Relaxed structures from a DFT study of the gas-phase insertion GeCl4 + SiH2 → GeCl3SiH2Cl

They can include metastable forms and fragments. Learned potentials proposed many of the starting structures.

A free molecule (4 Cl, 1 Ge, 2 H and 1 Si atoms, singlet), relaxed in ωB97X-D3(BJ):
8
pbc="F F F"
Cl 1.033 2.295 0.829
Si -0.214 1.211 -0.368
H -1.621 1.584 -0.113
H 0.155 1.39 -1.788
Ge 0.091 -1.059 0.22
Cl -1.159 -2.321 -0.962
Cl 2.103 -1.687 -0.083
Cl -0.387 -1.413 2.265
